Relaxed structures from a DFT study of atomic H adsorbed on a free monolayer of MoSe2

They can include metastable forms and reference structures, such as a clean host or a free molecule. Learned potentials proposed many of the starting structures, and made any amorphous part.

A slab (HMo16Se32, net moment 1 μB), relaxed in r2SCAN+rVV10 with the first atom held:
49
Lattice="13.2216 0 0 -6.6108 11.4502 0 0 0 20" pbc="T T F"
Se 1.653 0.954 5
Se 4.944 0.941 5.011
Se 8.204 0.91 4.959
Se 11.564 0.959 5.013
Se 3.339 3.816 5.008
Se 6.625 3.801 5.01
Se 9.926 3.796 5.013
Se 0.082 3.854 4.976
Se -1.644 6.665 5
Se 1.677 6.694 5.008
Se 4.977 6.68 5.012
Se 8.276 6.664 5.01
Se -3.31 9.53 5.012
Se -0.009 9.522 5.011
Se 3.307 9.547 5.01
Se 6.612 9.545 5.01
Mo 9.777 1.818 6.666
Mo 3.301 1.905 6.666
Mo 6.604 1.882 6.666
Mo 0.046 1.954 6.666
H -1.546 2.915 6.666
Mo -1.581 4.773 6.666
Mo 1.701 4.789 6.666
Mo 4.982 4.766 6.666
Mo 8.269 4.757 6.666
Mo -3.293 7.614 6.666
Mo 0.003 7.617 6.666
Mo 3.321 7.642 6.666
Mo 6.628 7.634 6.666
Mo -4.96 10.501 6.666
Mo -1.66 10.482 6.666
Mo 1.635 10.489 6.666
Mo 4.957 10.492 6.666
Se 4.944 0.942 8.322
Se 1.653 0.954 8.333
Se 11.564 0.958 8.319
Se 3.339 3.816 8.325
Se 6.625 3.801 8.322
Se 9.926 3.796 8.319
Se -1.644 6.665 8.333
Se 1.677 6.694 8.325
Se 4.977 6.68 8.32
Se 8.276 6.664 8.323
Se -3.31 9.53 8.32
Se -0.009 9.522 8.322
Se 3.307 9.547 8.322
Se 6.612 9.545 8.323
Se 8.204 0.91 8.373
Se 0.082 3.854 8.357
